Relaxed structures from a DFT study of P substituting for Co at the Σ5 (310)[001] symmetric tilt grain boundary in fluorite CoSi2

They can include metastable forms and reference structures, such as a clean host or a free molecule. Learned potentials proposed many of the starting structures, and made any amorphous part.

A periodic cell (Co57PSi116), relaxed in r2SCAN with the first 30 atoms held:
174
Lattice="10.6311 0 0 0 8.4046 0 0 0 24.8159" pbc="T T T"
Co 2.725 0.786 0.029
Si 3.656 7.072 0.006
Co 8.019 0.847 0.064
Si 0.061 6.964 0.959
Si 1.296 2.67 1.147
Si 9.299 2.707 1.142
Si 6.72 2.503 1.173
Si 3.938 2.69 1.153
Co 5.468 6.508 1.215
Co 7.831 4.404 1.833
Si 4.041 0.046 1.969
Si 6.635 0.032 1.978
Si 9.235 0.237 1.963
Si 1.421 0.259 1.953
Co 2.629 4.325 1.968
Co 8.079 4.057 22.852
Si 1.355 8.123 22.975
Si 9.35 8.109 22.986
Si 1.401 2.174 23.518
Si 9.254 2.189 23.509
Co 5.449 6.568 23.541
Si 6.733 2.352 23.583
Si 3.936 2.537 23.591
Co 0.077 6.292 23.7
Co 10.608 3.738 24.37
Si 6.377 4.64 24.621
Co 4.04 4.792 24.641
Si 8.87 5.306 24.746
Si 1.798 5.151 24.792
Si 7.248 7.15 24.793
Co 5.312 1.777 2.717
Co 10.602 1.855 2.799
Si 1.356 5.996 2.812
Si 9.252 6.005 2.768
Si 3.969 5.973 2.868
Si 6.677 6.009 2.999
Si 1.324 3.519 3.648
Si 6.607 3.488 3.648
Si 9.233 3.537 3.611
Co 2.647 7.721 3.629
Si 3.979 3.477 3.66
Co 7.999 7.729 3.666
Co 10.588 5.202 4.433
Si 1.304 0.991 4.486
Si 3.985 0.99 4.484
Si 6.625 0.987 4.493
Si 9.293 1.017 4.501
Co 5.296 5.157 4.549
Co 2.64 2.66 5.326
Co 7.946 2.677 5.317
Si 1.301 6.878 5.316
Si 3.965 6.87 5.332
Si 9.3 6.882 5.342
Si 6.626 6.884 5.353
Si 1.298 4.368 6.129
Co 5.305 0.158 6.177
Co 10.603 0.161 6.167
Si 3.937 4.344 6.182
Si 6.641 4.352 6.206
Si 9.271 4.375 6.15
Si 1.29 1.846 6.994
Si 3.955 1.822 7.02
Si 9.268 1.849 7.036
Co 2.618 6.038 7.02
Co 7.962 6.071 7.015
Si 6.636 1.835 7.051
Co 10.61 3.562 7.827
Si 1.279 7.725 7.835
Si 3.968 7.701 7.82
Co 5.275 3.521 7.855
Si 6.614 7.723 7.884
Si 9.275 7.755 7.864
Si 6.614 5.205 8.638
Co 2.598 0.959 8.691
Si 1.287 5.238 8.669
Si 3.92 5.165 8.692
Si 9.303 5.252 8.679
Co 7.958 0.993 8.783
Si 1.299 2.69 9.444
Si 3.919 2.691 9.465
Si 9.277 2.716 9.513
Si 6.594 2.729 9.593
Co 5.262 6.825 9.595
Co 10.605 7.024 9.608
Si 3.977 0.13 10.238
Co 7.97 4.409 10.29
Si 6.6 0.096 10.365
Si 1.263 0.336 10.478
Co 2.595 4.302 10.457
Si 9.273 0.301 10.572
Si 1.421 6.229 11.034
Co 5.179 1.82 11.147
Si 9.199 6.125 11.128
Si 3.93 6.019 11.18
Si 6.637 5.954 11.179
Co 0.021 2.164 11.344
P 0.655 4.273 11.833
Si 8.842 3.47 12.183
Co 6.566 3.594 12.246
Si 4.258 3.733 12.255
Si 3.508 1.002 12.395
Si 6.996 1.348 12.412
Co 7.904 7.67 12.429
Co 2.585 7.383 12.553
Si 1.971 2.678 12.685
Si 10.543 1.396 13.389
Si 9.234 5.835 13.535
Co 5.207 1.798 13.648
Si 1.387 5.68 13.618
Si 6.67 5.705 13.56
Si 3.949 5.844 13.616
Co 2.853 3.984 14.328
Co 8.057 4.066 14.3
Si 1.394 8.167 14.398
Si 9.177 8.165 14.402
Si 6.594 8.352 14.401
Si 4.01 8.31 14.461
Si 1.408 2.373 15.234
Si 9.287 2.396 15.232
Co 0.002 6.509 15.165
Co 5.345 6.601 15.16
Si 6.684 2.441 15.271
Si 4.003 2.358 15.437
Si 1.399 4.856 16.048
Co 2.643 0.654 16.104
Co 7.984 0.684 16.073
Si 4.047 4.908 16.11
Si 6.683 4.903 16.065
Si 9.3 4.865 16.06
Co 0.044 3.191 16.857
Si 1.315 7.371 16.902
Si 4.025 7.405 16.944
Si 6.646 7.413 16.925
Si 9.326 7.397 16.904
Co 5.36 3.243 16.98
Si 9.321 1.53 17.743
Co 2.681 5.729 17.743
Co 7.985 5.735 17.745
Si 1.341 1.514 17.777
Si 4.01 1.52 17.794
Si 6.664 1.527 17.767
Si 9.318 4.028 18.546
Si 1.351 4.036 18.567
Si 4 4.058 18.635
Si 6.672 4.077 18.632
Co 0.013 8.24 18.575
Co 5.335 8.245 18.626
Co 2.667 2.357 19.444
Co 7.991 2.373 19.441
Si 1.354 6.566 19.436
Si 9.311 6.57 19.429
Si 3.995 6.569 19.476
Si 6.678 6.575 19.47
Si 9.317 0.685 20.229
Co 10.626 4.863 20.224
Si 1.359 0.655 20.255
Si 4.018 0.705 20.312
Si 6.65 0.71 20.292
Co 5.324 4.886 20.337
Si 1.286 3.15 21.073
Si 3.932 3.241 21.116
Si 6.702 3.237 21.122
Si 9.34 3.168 21.094
Co 2.679 7.433 21.18
Co 8.035 7.461 21.164
Si 1.323 5.741 21.856
Si 6.736 5.707 21.904
Si 9.338 5.721 21.917
Co 0.002 1.363 21.963
Co 5.32 1.623 22.04
Si 3.966 5.656 22.059
Co 2.46 4.038 22.781
Si 4.032 8.315 22.787
Si 6.662 8.316 22.755

A periodic cell (Co57PSi116), relaxed in r2SCAN with the first 30 atoms held:
174
Lattice="10.6311 0 0 0 8.4046 0 0 0 24.8159" pbc="T T T"
Co 2.725 0.786 0.029
Si 3.656 7.072 0.006
Co 8.019 0.847 0.064
Si 0.061 6.964 0.959
Si 1.296 2.67 1.147
Si 9.299 2.707 1.142
Si 6.72 2.503 1.173
Si 3.938 2.69 1.153
Co 5.468 6.508 1.215
Co 7.831 4.404 1.833
Si 4.041 0.046 1.969
Si 6.635 0.032 1.978
Si 9.235 0.237 1.963
Si 1.421 0.259 1.953
Co 2.629 4.325 1.968
Co 8.079 4.057 22.852
Si 1.355 8.123 22.975
Si 9.35 8.109 22.986
Si 1.401 2.174 23.518
Si 9.254 2.189 23.509
Co 5.449 6.568 23.541
Si 6.733 2.352 23.583
Si 3.936 2.537 23.591
Co 0.077 6.292 23.7
Co 10.608 3.738 24.37
Si 6.377 4.64 24.621
Co 4.04 4.792 24.641
Si 8.87 5.306 24.746
Si 1.798 5.151 24.792
Si 7.248 7.15 24.793
Co 5.315 1.774 2.717
Co 10.607 1.853 2.8
Si 1.356 5.993 2.809
Si 9.26 5.998 2.771
Si 3.975 5.966 2.868
Si 6.68 6.005 2.998
Si 6.614 3.479 3.645
Si 9.235 3.53 3.608
Co 2.656 7.713 3.627
Si 1.341 3.506 3.655
Si 3.985 3.469 3.66
Co 8.002 7.722 3.665
Co 10.599 5.187 4.433
Si 1.317 0.984 4.48
Si 3.999 0.975 4.485
Si 6.622 0.971 4.497
Si 9.306 1.001 4.496
Co 5.305 5.143 4.547
Co 2.664 2.64 5.331
Co 7.947 2.659 5.309
Si 1.321 6.856 5.311
Si 3.979 6.854 5.33
Si 9.302 6.866 5.336
Si 6.637 6.866 5.359
Si 9.287 4.345 6.136
Si 1.325 4.35 6.121
Co 5.305 0.136 6.188
Co 10.625 0.14 6.152
Si 3.973 4.312 6.196
Si 6.643 4.327 6.206
Si 1.327 1.811 7.003
Si 3.971 1.806 7.046
Si 6.639 1.817 7.041
Si 9.28 1.82 7.005
Co 2.653 6.011 7.011
Co 7.97 6.028 7.015
Co 0.012 3.516 7.8
Si 1.329 7.703 7.794
Si 9.274 7.733 7.818
Co 5.313 3.506 7.899
Si 3.992 7.674 7.858
Si 6.616 7.677 7.881
Si 9.345 5.222 8.637
Co 2.614 0.926 8.731
Co 7.95 0.955 8.748
Si 3.934 5.146 8.697
Si 6.698 5.147 8.687
Si 1.305 5.206 8.658
Si 9.309 2.646 9.429
Si 1.306 2.662 9.489
Si 3.923 2.673 9.481
Co 0.002 7.028 9.511
Si 6.648 2.717 9.62
Co 5.307 6.766 9.623
Si 3.971 0.077 10.326
Si 6.6 0.075 10.353
Co 2.567 4.317 10.444
Co 8.154 4.338 10.357
Si 1.28 0.272 10.535
Si 9.286 0.265 10.52
Si 1.357 6.175 11.035
Si 9.234 6.2 11.024
Co 5.189 1.813 11.143
Si 6.678 5.836 11.171
Si 3.898 6.028 11.17
Co 10.565 2.092 11.277
Co 10.621 4.665 12.018
Si 4.237 3.728 12.246
Si 1.781 3.056 12.336
Co 6.577 3.6 12.265
Si 3.39 1.207 12.384
Si 7.004 1.295 12.39
Si 8.805 3.193 12.352
Co 7.911 7.552 12.415
Co 2.584 7.497 12.471
Si 10.572 1.446 13.345
Si 1.39 5.671 13.435
Si 9.213 5.744 13.427
Co 5.202 1.787 13.619
Si 6.634 5.688 13.554
Si 3.932 5.884 13.579
Si 9.048 8.293 14.237
Co 2.715 4.064 14.293
Si 1.499 8.3 14.283
Co 8.033 4.118 14.384
Si 4.02 8.349 14.394
Si 6.542 8.351 14.378
Co 5.312 6.612 15.142
P 10.63 6.631 15.139
Si 1.372 2.394 15.184
Si 9.264 2.404 15.213
Si 6.644 2.456 15.254
Si 3.964 2.418 15.365
Co 7.987 0.676 16.023
Co 2.619 0.669 16.051
Si 1.462 4.791 16.073
Si 9.221 4.817 16.118
Si 4.032 4.917 16.071
Si 6.631 4.929 16.08
Co 0.027 3.249 16.833
Si 4.03 7.436 16.922
Si 6.603 7.433 16.908
Co 5.327 3.253 16.957
Si 1.426 7.478 17.035
Si 9.206 7.497 17.028
Si 6.653 1.546 17.742
Si 9.306 1.579 17.737
Co 2.65 5.753 17.711
Co 7.993 5.771 17.731
Si 3.989 1.54 17.762
Si 1.334 1.571 17.753
Co 0.006 8.262 18.543
Si 9.302 4.05 18.576
Si 1.341 4.052 18.59
Si 3.984 4.077 18.62
Si 6.657 4.088 18.616
Co 5.322 8.266 18.608
Co 2.658 2.373 19.43
Co 7.981 2.388 19.43
Si 1.348 6.579 19.462
Si 3.985 6.587 19.465
Si 6.665 6.597 19.466
Si 9.306 6.588 19.463
Si 1.351 0.671 20.25
Si 9.308 0.696 20.231
Co 10.62 4.878 20.224
Si 4.013 0.72 20.305
Si 6.638 0.725 20.288
Co 5.314 4.902 20.316
Si 1.282 3.156 21.077
Si 3.931 3.249 21.111
Si 6.69 3.246 21.117
Si 9.332 3.174 21.095
Co 2.672 7.442 21.176
Co 8.024 7.468 21.164
Si 1.324 5.745 21.866
Si 6.729 5.712 21.899
Si 9.331 5.726 21.927
Co 0.001 1.367 21.96
Co 5.315 1.63 22.041
Si 3.963 5.663 22.058
Co 2.461 4.04 22.779
Si 4.029 8.318 22.784
Si 6.656 8.322 22.756

A slab (Co57PSi116, net moment 0.9 μB), relaxed in r2SCAN with the first 30 atoms held:
174
Lattice="10.6311 0 0 0 8.4046 0 0 0 37.41" pbc="T T F"
Co 8.067 4.074 16.045
Si 1.344 8.139 16.164
Si 9.346 8.125 16.172
Si 1.404 2.187 16.713
Si 9.239 2.201 16.705
Co 5.44 6.574 16.734
Si 6.723 2.365 16.77
Si 3.931 2.54 16.78
Co 0.066 6.302 16.896
Co 10.599 3.744 17.556
Si 6.369 4.648 17.812
Co 4.032 4.795 17.834
Si 8.862 5.316 17.937
Co 2.718 0.79 18.036
Si 1.79 5.16 17.973
Si 3.649 7.077 18.015
Si 7.239 7.159 17.986
Co 8.003 0.861 18.071
Si 0.05 6.97 18.975
Si 9.291 2.719 19.149
Si 6.713 2.516 19.182
Si 1.285 2.681 19.154
Si 3.923 2.696 19.159
Co 5.461 6.512 19.225
Co 7.825 4.416 19.842
Si 6.624 0.042 19.986
Si 4.031 0.055 19.976
Si 9.226 0.244 19.969
Si 1.411 0.268 19.961
Co 2.617 4.339 19.97
Si 10.627 1.449 6.489
P 5.337 1.44 6.602
Si 9.394 5.751 6.82
Si 1.224 5.747 6.861
Si 3.935 5.69 6.884
Co 2.599 4.1 7.561
Co 7.985 4.098 7.577
Si 1.379 8.19 7.584
Si 3.965 8.236 7.603
Si 6.69 8.229 7.638
Si 9.232 8.174 7.552
Co 5.329 6.582 8.322
Si 1.293 2.397 8.412
Si 6.655 2.413 8.432
Si 9.295 2.429 8.396
Si 3.965 2.451 8.41
Co 10.623 6.638 8.564
Co 2.693 0.725 9.206
Co 7.967 0.732 9.24
Si 6.655 4.928 9.222
Si 1.337 4.917 9.281
Si 3.975 4.904 9.257
Si 9.27 4.921 9.256
Co 5.312 3.23 10.073
Co 10.617 3.245 10.081
Si 4.025 7.427 10.078
Si 6.63 7.433 10.091
Si 1.369 7.473 10.136
Si 9.279 7.478 10.156
Si 1.335 1.555 10.907
Si 3.989 1.551 10.925
Si 6.644 1.563 10.941
Si 9.303 1.56 10.93
Co 2.694 5.769 10.946
Co 7.943 5.766 10.944
Si 1.347 4.068 11.757
Si 3.999 4.068 11.781
Si 6.623 4.077 11.764
Si 9.274 4.066 11.751
Co 0.019 8.293 11.809
Co 5.316 8.271 11.778
Co 2.663 2.378 12.603
Co 7.963 2.397 12.622
Si 1.35 6.597 12.634
Si 9.3 6.604 12.618
Si 3.992 6.596 12.673
Si 6.65 6.603 12.659
Si 9.291 0.721 13.429
Co 10.615 4.896 13.409
Si 1.368 0.693 13.458
Si 4.011 0.727 13.478
Si 6.625 0.729 13.469
Co 5.31 4.899 13.5
Si 1.278 3.175 14.246
Si 9.323 3.197 14.278
Si 3.925 3.252 14.289
Si 6.685 3.257 14.303
Co 8.016 7.484 14.346
Co 2.675 7.459 14.373
Si 6.717 5.721 15.082
Si 9.321 5.745 15.103
Si 1.322 5.758 15.052
Co 10.623 1.395 15.157
Co 5.309 1.635 15.225
Si 3.962 5.672 15.234
Si 6.651 8.329 15.945
Co 2.461 4.047 15.96
Si 4.025 8.329 15.981
Co 5.304 1.787 20.725
Co 10.595 1.866 20.807
Si 1.343 6.004 20.831
Si 9.252 6.01 20.798
Si 3.96 5.982 20.881
Si 6.673 6.018 21.014
Si 9.229 3.546 21.624
Co 2.646 7.728 21.644
Si 1.321 3.53 21.663
Si 3.979 3.489 21.664
Si 6.601 3.497 21.659
Co 7.99 7.737 21.681
Si 1.31 1.005 22.491
Si 3.985 0.997 22.504
Si 6.614 0.993 22.511
Si 9.291 1.024 22.507
Co 10.588 5.203 22.469
Co 5.29 5.163 22.565
Co 2.651 2.677 23.328
Co 7.937 2.69 23.323
Si 1.319 6.87 23.339
Si 3.961 6.874 23.354
Si 6.624 6.886 23.379
Si 9.28 6.877 23.367
Co 5.294 0.154 24.202
Co 10.616 0.16 24.159
Si 3.959 4.335 24.221
Si 6.621 4.341 24.232
Si 1.303 4.363 24.171
Si 9.281 4.356 24.18
Si 1.31 1.843 24.989
Si 9.273 1.843 25.01
Si 3.982 1.857 25.027
Si 6.615 1.854 25.036
Co 7.934 6.031 25.048
Co 2.648 6.024 25.055
Si 1.357 7.763 25.808
Si 9.239 7.757 25.817
Co 5.295 3.547 25.937
Co 10.622 3.508 25.879
Si 3.973 7.72 25.892
Si 6.587 7.698 25.916
Co 2.644 1.032 26.689
Co 7.926 0.999 26.708
Si 1.308 5.205 26.722
Si 9.295 5.204 26.677
Si 3.903 5.182 26.776
Si 6.67 5.193 26.771
Co 10.626 6.972 27.405
Si 9.303 2.638 27.535
Si 1.286 2.66 27.563
Si 3.955 2.694 27.564
Si 6.65 2.716 27.612
Co 5.243 6.834 27.667
Si 1.266 0.211 28.345
Si 6.637 0.118 28.397
Si 3.932 0.201 28.386
Si 9.239 0.172 28.419
Co 8.12 4.363 28.449
Co 2.523 4.349 28.565
Si 9.394 6.151 29.03
Si 1.229 6.142 29.167
Co 5.305 1.801 29.27
Co 10.579 1.846 29.299
Si 6.543 5.894 29.251
Si 3.791 6.161 29.255
Si 4.199 3.628 29.944
Co 10.581 4.326 30.049
Co 2.517 7.827 30.05
Si 8.759 2.902 30.14
Co 7.923 7.539 30.075
Si 1.772 2.871 30.151
Co 6.561 3.639 30.223
Si 6.991 1.157 30.643
Si 3.637 1.24 30.692
Si 8.254 5.232 30.915

A slab (Co57PSi116, net moment 0.4 μB), relaxed in r2SCAN with the first 30 atoms held:
174
Lattice="10.6311 0 0 0 8.4046 0 0 0 37.41" pbc="T T F"
Co 8.067 4.074 16.045
Si 1.344 8.139 16.164
Si 9.346 8.125 16.172
Si 1.404 2.187 16.713
Si 9.239 2.201 16.705
Co 5.44 6.574 16.734
Si 6.723 2.365 16.77
Si 3.931 2.54 16.78
Co 0.066 6.302 16.896
Co 10.599 3.744 17.556
Si 6.369 4.648 17.812
Co 4.032 4.795 17.834
Si 8.862 5.316 17.937
Co 2.718 0.79 18.036
Si 1.79 5.16 17.973
Si 3.649 7.077 18.015
Si 7.239 7.159 17.986
Co 8.003 0.861 18.071
Si 0.05 6.97 18.975
Si 9.291 2.719 19.149
Si 6.713 2.516 19.182
Si 1.285 2.681 19.154
Si 3.923 2.696 19.159
Co 5.461 6.512 19.225
Co 7.825 4.416 19.842
Si 6.624 0.042 19.986
Si 4.031 0.055 19.976
Si 9.226 0.244 19.969
Si 1.411 0.268 19.961
Co 2.617 4.339 19.97
Si 10.623 1.451 6.503
Co 5.287 1.533 6.808
Si 9.371 5.75 6.824
Si 1.226 5.725 6.862
Si 3.935 5.681 6.882
Co 2.613 4.084 7.545
Co 7.977 4.1 7.561
Si 1.392 8.197 7.587
Si 9.22 8.179 7.566
Si 3.965 8.306 7.596
Si 6.633 8.349 7.654
Co 5.323 6.604 8.299
Si 1.301 2.383 8.418
Si 3.968 2.435 8.399
Si 6.642 2.421 8.401
Si 9.283 2.43 8.398
Co -0.001 6.637 8.541
Si 3.979 4.898 9.248
Si 6.645 4.932 9.205
Si 9.268 4.924 9.246
Co 2.662 0.712 9.265
Co 7.988 0.727 9.275
Si 1.341 4.91 9.271
Co 5.308 3.253 10.104
Co 10.616 3.251 10.077
Si 4.024 7.426 10.056
Si 6.633 7.428 10.064
Si 1.349 7.46 10.143
Si 9.289 7.467 10.154
Si 1.318 1.562 10.93
Si 3.993 1.557 10.922
Si 6.641 1.575 10.928
Si 9.313 1.562 10.945
Co 2.695 5.77 10.935
Co 7.941 5.765 10.936
Si 1.345 4.071 11.759
Si 3.99 4.077 11.795
Si 6.628 4.087 11.775
Si 9.277 4.07 11.752
Co 0.015 8.284 11.821
Co 5.321 8.269 11.762
Co 2.665 2.381 12.606
Co 7.961 2.402 12.62
Si 1.354 6.593 12.634
Si 9.294 6.599 12.62
Si 3.992 6.599 12.668
Si 6.652 6.604 12.656
Si 9.287 0.722 13.433
Co 10.615 4.896 13.412
Si 1.37 0.692 13.461
Si 4.014 0.725 13.472
Si 6.625 0.729 13.463
Co 5.31 4.905 13.507
Si 1.278 3.176 14.248
Si 9.322 3.198 14.279
Si 3.928 3.255 14.292
Si 6.683 3.259 14.304
Co 8.011 7.484 14.347
Co 2.678 7.458 14.372
Si 6.72 5.722 15.085
Si 9.32 5.747 15.105
Si 1.323 5.762 15.054
Co 10.623 1.396 15.155
Co 5.31 1.634 15.222
Si 3.959 5.67 15.24
Si 6.65 8.329 15.946
Co 2.46 4.047 15.96
Si 4.025 8.332 15.982
Co 5.304 1.789 20.723
Co 10.596 1.865 20.806
Si 1.339 6 20.837
Si 9.253 6.008 20.802
Si 3.962 5.981 20.881
Si 6.669 6.015 21.015
Si 9.231 3.545 21.622
Co 2.643 7.726 21.642
Si 1.318 3.53 21.663
Si 3.975 3.489 21.666
Si 6.602 3.497 21.66
Co 7.992 7.734 21.681
Si 1.304 0.999 22.493
Si 3.977 1.003 22.496
Si 6.619 0.995 22.503
Si 9.294 1.022 22.507
Co 10.585 5.196 22.48
Co 5.289 5.162 22.571
Co 2.638 2.678 23.329
Co 7.948 2.69 23.32
Si 1.31 6.87 23.336
Si 3.954 6.87 23.352
Si 6.626 6.887 23.377
Si 9.283 6.875 23.368
Co 5.289 0.16 24.181
Co 10.612 0.158 24.164
Si 3.952 4.337 24.22
Si 6.632 4.344 24.226
Si 9.291 4.347 24.206
Si 1.288 4.352 24.192
Si 1.301 1.845 24.998
Si 9.28 1.849 25.021
Si 3.979 1.856 25.018
Si 6.615 1.853 25.021
Co 2.628 6.024 25.05
Co 7.944 6.033 25.048
Si 1.344 7.759 25.816
Si 9.242 7.756 25.834
Co 5.303 3.538 25.916
Co 10.625 3.493 25.938
Si 3.954 7.734 25.855
Si 6.599 7.719 25.879
Co 2.64 1.045 26.689
Co 7.924 1.027 26.701
Si 3.916 5.184 26.743
Si 6.649 5.205 26.748
Si 9.277 5.181 26.709
Si 1.337 5.161 26.758
Co 10.624 6.892 27.403
Si 1.274 2.639 27.642
Si 9.308 2.634 27.619
Si 3.986 2.683 27.553
Si 6.649 2.731 27.614
Co 5.224 6.874 27.59
Si 1.279 0.144 28.286
Si 9.245 0.109 28.339
Si 6.622 0.121 28.359
Si 3.941 0.214 28.373
Co 8.066 4.427 28.454
Co 2.625 4.337 28.564
Si 6.482 5.981 29.182
Si 1.252 6.076 29.197
Si 9.464 6.092 29.172
Si 3.814 6.182 29.208
Co 5.332 1.793 29.306
Co 10.578 1.67 29.354
Si 4.313 3.661 29.909
Co 7.947 7.619 30.006
Co 2.526 7.82 29.994
Si 1.781 2.96 30.145
Si 8.953 3.227 30.117
Co 6.668 3.578 30.284
Si 7.179 1.271 30.531
Si 3.57 1.271 30.632
Si 7.898 5.485 30.981
P 0.018 2.694 31.442

A slab (Co57PSi116, net moment 0.7 μB), relaxed in r2SCAN with the first 30 atoms held:
174
Lattice="10.6311 0 0 0 8.4046 0 0 0 37.41" pbc="T T F"
Co 8.067 4.074 16.045
Si 1.344 8.139 16.164
Si 9.346 8.125 16.172
Si 1.404 2.187 16.713
Si 9.239 2.201 16.705
Co 5.44 6.574 16.734
Si 6.723 2.365 16.77
Si 3.931 2.54 16.78
Co 0.066 6.302 16.896
Co 10.599 3.744 17.556
Si 6.369 4.648 17.812
Co 4.032 4.795 17.834
Si 8.862 5.316 17.937
Co 2.718 0.79 18.036
Si 1.79 5.16 17.973
Si 3.649 7.077 18.015
Si 7.239 7.159 17.986
Co 8.003 0.861 18.071
Si 0.05 6.97 18.975
Si 9.291 2.719 19.149
Si 6.713 2.516 19.182
Si 1.285 2.681 19.154
Si 3.923 2.696 19.159
Co 5.461 6.512 19.225
Co 7.825 4.416 19.842
Si 6.624 0.042 19.986
Si 4.031 0.055 19.976
Si 9.226 0.244 19.969
Si 1.411 0.268 19.961
Co 2.617 4.339 19.97
Si 10.623 1.451 6.503
Co 5.287 1.533 6.809
Si 9.371 5.75 6.824
Si 1.227 5.724 6.863
Si 3.936 5.68 6.882
Co 2.613 4.083 7.545
Co 7.977 4.1 7.561
Si 1.392 8.197 7.587
Si 9.22 8.179 7.566
Si 3.965 8.306 7.597
Si 6.633 8.349 7.655
Co 5.323 6.604 8.299
Si 1.301 2.383 8.418
Si 3.968 2.435 8.4
Si 6.642 2.422 8.401
Si 9.284 2.43 8.397
Co -0.001 6.637 8.54
Si 3.979 4.899 9.248
Si 6.645 4.932 9.205
Si 9.268 4.924 9.246
Co 2.662 0.712 9.265
Co 7.988 0.727 9.275
Si 1.341 4.91 9.271
Co 5.308 3.254 10.104
Co 10.616 3.251 10.077
Si 4.024 7.426 10.056
Si 6.633 7.428 10.064
Si 1.349 7.46 10.143
Si 9.289 7.468 10.153
Si 1.318 1.562 10.93
Si 3.993 1.557 10.922
Si 6.642 1.575 10.928
Si 9.314 1.562 10.945
Co 2.695 5.77 10.935
Co 7.941 5.765 10.936
Si 1.345 4.071 11.759
Si 3.99 4.078 11.795
Si 6.628 4.087 11.775
Si 9.277 4.071 11.752
Co 0.015 8.284 11.82
Co 5.321 8.27 11.762
Co 2.665 2.381 12.606
Co 7.961 2.402 12.62
Si 1.354 6.593 12.634
Si 9.294 6.6 12.62
Si 3.992 6.599 12.668
Si 6.652 6.604 12.656
Si 9.287 0.722 13.434
Co 10.615 4.896 13.412
Si 1.37 0.692 13.461
Si 4.014 0.725 13.472
Si 6.625 0.729 13.463
Co 5.31 4.906 13.507
Si 1.278 3.176 14.248
Si 9.322 3.198 14.279
Si 3.928 3.255 14.292
Si 6.683 3.259 14.304
Co 8.011 7.484 14.347
Co 2.679 7.458 14.373
Si 6.72 5.722 15.085
Si 9.321 5.747 15.105
Si 1.323 5.762 15.053
Co 10.623 1.397 15.156
Co 5.31 1.634 15.222
Si 3.959 5.67 15.24
Si 6.65 8.329 15.945
Co 2.46 4.047 15.961
Si 4.025 8.332 15.982
Co 5.305 1.786 20.724
Co 10.594 1.865 20.81
Si 1.345 6.006 20.827
Si 9.25 6.013 20.792
Si 3.961 5.981 20.882
Si 6.673 6.019 21.012
Si 9.229 3.548 21.622
Si 1.316 3.532 21.656
Si 3.979 3.49 21.662
Si 6.599 3.498 21.66
Co 2.644 7.723 21.65
Co 7.994 7.74 21.679
Si 1.303 0.996 22.495
Si 3.981 0.999 22.496
Si 6.62 0.997 22.507
Si 9.298 1.019 22.519
Co 10.588 5.209 22.458
Co 5.289 5.166 22.567
Co 2.642 2.678 23.32
Co 7.941 2.693 23.326
Si 1.319 6.865 23.353
Si 3.949 6.864 23.371
Si 6.621 6.892 23.366
Si 9.292 6.888 23.365
Co 5.292 0.156 24.187
Co 10.624 0.152 24.186
Si 3.948 4.34 24.208
Si 6.621 4.346 24.233
Si 1.295 4.366 24.159
Si 9.276 4.373 24.169
Si 1.313 1.844 24.986
Si 6.62 1.847 25.039
Si 9.286 1.847 25.008
Si 3.982 1.851 25.009
Co 7.941 6.059 25.029
Co 2.623 6.007 25.088
Co 5.267 3.534 25.916
Co 10.622 3.534 25.865
Si 1.333 7.744 25.851
Si 3.964 7.72 25.861
Si 6.592 7.72 25.9
Si 9.285 7.737 25.874
Co 2.665 1.032 26.676
Co 7.962 1.002 26.712
Si 6.614 5.22 26.697
Si 9.298 5.232 26.66
Si 3.879 5.142 26.792
Si 1.319 5.177 26.795
Si 1.313 2.654 27.459
Si 9.294 2.687 27.516
Co 0.025 6.908 27.534
Si 4.005 2.67 27.599
Si 6.671 2.733 27.556
Co 5.175 6.829 27.624
Si 1.295 0.218 28.315
Co 8.018 4.46 28.334
Si 6.646 0.087 28.359
Si 3.997 0.238 28.389
Si 9.304 0.244 28.454
Co 2.478 4.179 28.724
Si 9.306 6.151 29.097
Co 0.107 1.962 29.248
Si 6.518 5.986 29.159
Si 3.761 6.117 29.241
Co 5.485 1.812 29.271
Si 1.245 6.127 29.33
Si 9.086 3.376 29.946
Si 4.293 3.543 29.991
Co 7.934 7.633 30.04
Co 2.567 7.904 29.995
Si 2.116 2.257 30.271
Co 6.804 3.578 30.28
Si 7.286 1.297 30.564
P 0.678 3.987 30.559
Si 4.067 0.95 30.828
Si 7.872 5.525 31.025
